Relaxed structures from a DFT study of one C atom on free-standing monolayer h-BN with a single N vacancy; the relaxed defect's two sides differ

They can include metastable forms, forms that only their symmetry keeps from distorting, and reference structures, such as a clean host or a free molecule. Many lattices were held, and may come from another functional. Learned potentials proposed many of the starting structures, and made any amorphous part.

A sheet (36 B, 1 C and 35 N atoms, net moment 1 μB), relaxed in r2SCAN+rVV10:
72
Lattice="14.9898 0 0 -7.4949 12.9816 0 0 0 14" pbc="T T F"
N 7.494 -0.001 6.934
B 6.251 0.723 6.933
B 8.737 0.723 6.94
N 6.248 2.165 6.918
N 8.739 2.165 6.928
B 5.002 2.889 6.928
B 7.494 2.886 6.915
B 9.985 2.889 6.94
N 2.504 4.339 6.941
N 4.998 4.33 6.915
N 7.494 4.327 6.909
N 9.989 4.33 6.926
B 6.246 5.048 6.912
B 8.741 5.048 6.918
B 1.25 5.051 6.946
B 3.751 5.053 6.923
B 11.237 5.053 6.936
N -3.748 6.492 6.931
N -1.25 6.493 6.939
N 1.247 6.493 6.931
N 3.745 6.491 6.923
N 6.244 6.487 6.924
N 8.743 6.488 6.926
B -2.499 7.212 6.937
B -0.001 7.213 6.936
B 2.497 7.212 6.93
B 4.993 7.206 6.932
B 7.494 7.204 6.939
B 9.994 7.206 6.937
N -2.498 8.654 6.943
N -0.001 8.655 6.935
N 2.496 8.654 6.939
B -1.25 9.375 6.941
B 1.247 9.375 6.939
N -1.249 10.817 6.943
N 1.247 10.817 6.943
B -0.001 11.539 6.94
N 2.529 0.007 7.019
N 5.009 0 6.952
N 9.979 0 6.961
N 12.458 0.007 7.026
B 3.769 0.726 6.976
B 11.218 0.726 6.987
N 1.27 2.189 7.02
N 3.756 2.17 6.959
N 11.23 2.17 6.972
N 13.718 2.189 7.022
B -0.001 2.888 7.008
B 2.512 2.902 6.971
B 12.475 2.902 6.983
N -2.506 4.339 6.955
N -0.001 4.329 6.97
B -1.252 5.052 6.955
N -4.991 8.643 6.959
N 4.989 8.643 6.955
N 7.494 8.642 6.973
B -3.747 9.373 6.96
B 3.745 9.373 6.958
B 6.237 9.354 6.985
B 8.75 9.354 6.986
N -3.747 10.817 6.977
N 3.745 10.817 6.978
N 6.234 10.787 7.024
N 8.753 10.787 7.024
B -4.995 11.538 7.01
B -2.496 11.539 6.958
B 2.494 11.54 6.961
B 4.993 11.538 7.013
C -0.001 0.001 7.091
B 1.302 0.753 7.052
B 13.686 0.753 7.054
B 7.494 11.477 7.055

A sheet (36 B, 1 C and 35 N atoms, net moment 1 μB), relaxed in r2SCAN+rVV10:
72
Lattice="14.9898 0 0 -7.4949 12.9816 0 0 0 14" pbc="T T F"
B 8.704 9.441 5.946
B 13.801 0.553 6.013
B 11.246 0.696 6.039
N 13.797 2.034 6.045
N 11.258 2.132 6.018
B 12.53 2.809 6.014
B 10.007 2.868 6.022
N 7.503 4.325 6.045
N 10 4.312 5.996
N 12.506 4.272 5.996
B -1.248 5.014 6.001
B 8.751 5.047 5.999
B 11.253 5.022 5.981
N -1.261 6.464 5.983
N 1.237 6.466 6.024
N 3.743 6.482 6.035
N 6.247 6.494 6.009
N 8.74 6.495 5.965
N 11.233 6.479 5.962
B -2.509 7.198 5.973
B -0.014 7.189 6.005
B 2.485 7.19 6.028
B 4.992 7.208 6.018
B 7.493 7.224 5.973
B 9.982 7.226 5.955
N -2.521 8.647 5.988
N -0.02 8.635 6.016
N 2.479 8.633 6.026
N 4.986 8.651 6.014
N 7.482 8.676 5.955
N 9.96 8.686 5.951
B -3.77 9.383 5.997
B -1.269 9.362 6.025
B 1.229 9.355 6.033
B 3.726 9.352 6.029
B 6.233 9.384 6.002
N 3.716 10.792 6.039
N 6.219 10.832 6.029
N 8.67 10.924 5.962
B 4.953 11.506 6.036
B 7.388 11.675 6.004
N 4.997 12.941 6.034
B 6.254 0.717 6.145
B 8.745 0.709 6.071
N 6.256 2.16 6.149
N 8.753 2.152 6.058
B 7.505 2.881 6.083
N -0.002 4.287 6.051
N 2.502 4.316 6.105
N 5.004 4.325 6.111
B 1.243 5.022 6.062
B 3.75 5.041 6.082
B 6.252 5.049 6.053
N -3.777 10.825 6.079
N -1.27 10.807 6.073
N 1.227 10.8 6.053
B -2.517 11.533 6.123
B -0.018 11.526 6.077
B 2.474 11.52 6.051
N 0 12.97 6.097
N 2.495 12.962 6.055
B 0.015 2.84 6.157
B 2.507 2.883 6.246
B 5.009 2.885 6.187
B -5.028 11.552 6.162
N -2.492 12.977 6.187
B 3.779 0.727 6.311
N 3.763 2.164 6.296
N 1.258 2.174 6.362
N -4.975 12.977 6.395
B 1.356 0.809 6.805
C -6.102 12.932 8.054
